Relaxed crystal structures

Mg9Si5 (P63/m), relaxed in r2SCAN:
{"group": "P6_3/m", "cell": {"a": 7.14, "c": 12.289}, "sites": [["Mg", "6h", 0.3457, 0.0719, 0.25], ["Mg", "12i", 0.0841, 0.6787, 0.0832], ["Si", "2c", "1/3", "2/3", 0.25], ["Si", "4e", 0, 0, 0.1006], ["Si", "4f", "1/3", "2/3", 0.587]]}

Li2Mg2SiTe (R-3m), relaxed in r2SCAN:
{"group": "R-3m", "cell": {"a": 4.495, "c": 22.67}, "sites": [["Si", "3a", 0, 0, 0], ["Te", "3b", 0, 0, 0.5], ["Li", "6c", 0, 0, 0.1196], ["Mg", "6c", 0, 0, 0.3702]]}

Ca3Mg6Si5 (P63/m), relaxed in r2SCAN:
{"group": "P6_3/m", "cell": {"a": 7.317, "c": 13.061}, "sites": [["Ca", "6h", 0.3381, 0.0844, 0.25], ["Mg", "12i", 0.0883, 0.6816, 0.0771], ["Si", "2c", "1/3", "2/3", 0.25], ["Si", "4e", 0, 0, 0.0921], ["Si", "4f", "1/3", "2/3", 0.5797]]}

Sr3Mg6Si5 (P63/m), relaxed in r2SCAN:
{"group": "P6_3/m", "cell": {"a": 7.46, "c": 13.608}, "sites": [["Sr", "6h", 0.337, 0.0856, 0.25], ["Mg", "12i", 0.0882, 0.6831, 0.073], ["Si", "2c", "1/3", "2/3", 0.25], ["Si", "4e", 0, 0, 0.0875], ["Si", "4f", "1/3", "2/3", 0.5741]]}

SrMg2Si2 (I4/mmm), relaxed in r2SCANh:
{"group": "I4/mmm", "cell": {"a": 4.494, "c": 11.135}, "sites": [["Sr", "2a", 0, 0, 0], ["Mg", "4d", 0, 0.5, 0.25], ["Si", "4e", 0, 0, 0.3902]]}

Ca3Mg6Ge2Si3 (P63/m), relaxed in r2SCAN:
{"group": "P6_3/m", "cell": {"a": 7.338, "c": 13.07}, "sites": [["Ca", "6h", 0.3375, 0.0836, 0.25], ["Mg", "12i", 0.0894, 0.6831, 0.0775], ["Si", "2c", "1/3", "2/3", 0.25], ["Si", "4e", 0, 0, 0.0921], ["Ge", "4f", "1/3", "2/3", 0.5808]]}

Ca3Mg6Sn2Si3 (P63/m), relaxed in r2SCAN:
{"group": "P6_3/m", "cell": {"a": 7.515, "c": 13.396}, "sites": [["Ca", "6h", 0.3264, 0.0733, 0.25], ["Mg", "12i", 0.0931, 0.6885, 0.0822], ["Si", "2c", "1/3", "2/3", 0.25], ["Si", "4e", 0, 0, 0.0905], ["Sn", "4f", "1/3", "2/3", 0.5837]]}

Sr3Mg6Sn2Si3 (P63/m), relaxed in r2SCAN:
{"group": "P6_3/m", "cell": {"a": 7.654, "c": 13.935}, "sites": [["Sr", "6h", 0.3277, 0.0755, 0.25], ["Mg", "12i", 0.0913, 0.6896, 0.0779], ["Si", "2c", "1/3", "2/3", 0.25], ["Si", "4e", 0, 0, 0.0863], ["Sn", "4f", "1/3", "2/3", 0.5778]]}

Ca3Mg6SnGeSi3 (P63), relaxed in r2SCAN:
{"group": "P6_3", "cell": {"a": 7.425, "c": 13.242}, "sites": [["Ca", "6c", 0.3317, 0.0779, 0.246], ["Mg", "6c", 0.0825, 0.6778, 0.0813], ["Mg", "6c", 0.0993, 0.6932, 0.422], ["Si", "2b", "1/3", "2/3", 0.2487], ["Si", "2a", 0, 0, 0.0876], ["Si", "2a", 0, 0, 0.4051], ["Ge", "2b", "1/3", "2/3", 0.5811], ["Sn", "2b", "1/3", "2/3", 0.9166]]}

Ca3Mg6SnGeSi3 (P4mm), relaxed in r2SCAN:
{"group": "P4mm", "cell": {"a": 4.465, "c": 16.223}, "sites": [["Ca", "1b", 0.5, 0.5, 0], ["Si", "1a", 0, 0, 0.0727], ["Mg", "2c", 0.5, 0, 0.1671], ["Si", "1b", 0.5, 0.5, 0.2653], ["Mg", "2c", 0.5, 0, 0.3623], ["Ge", "1a", 0, 0, 0.467], ["Ca", "1b", 0.5, 0.5, 0.5143], ["Ca", "1a", 0, 0, 0.6593], ["Sn", "1b", 0.5, 0.5, 0.7136], ["Mg", "2c", 0.5, 0, 0.8305], ["Si", "1a", 0, 0, 0.9254]]}

Ca3Mg6Si5 (P4mm), relaxed in r2SCAN:
{"group": "P4mm", "cell": {"a": 4.407, "c": 15.989}, "sites": [["Ca", "1b", 0.5, 0.5, 0], ["Si", "1a", 0, 0, 0.0747], ["Mg", "2c", 0.5, 0, 0.1718], ["Si", "1b", 0.5, 0.5, 0.2717], ["Mg", "2c", 0.5, 0, 0.3709], ["Si", "1a", 0, 0, 0.4757], ["Ca", "1b", 0.5, 0.5, 0.5274], ["Ca", "1a", 0, 0, 0.6678], ["Si", "1b", 0.5, 0.5, 0.7216], ["Mg", "2c", 0.5, 0, 0.8275], ["Si", "1a", 0, 0, 0.9254]]}
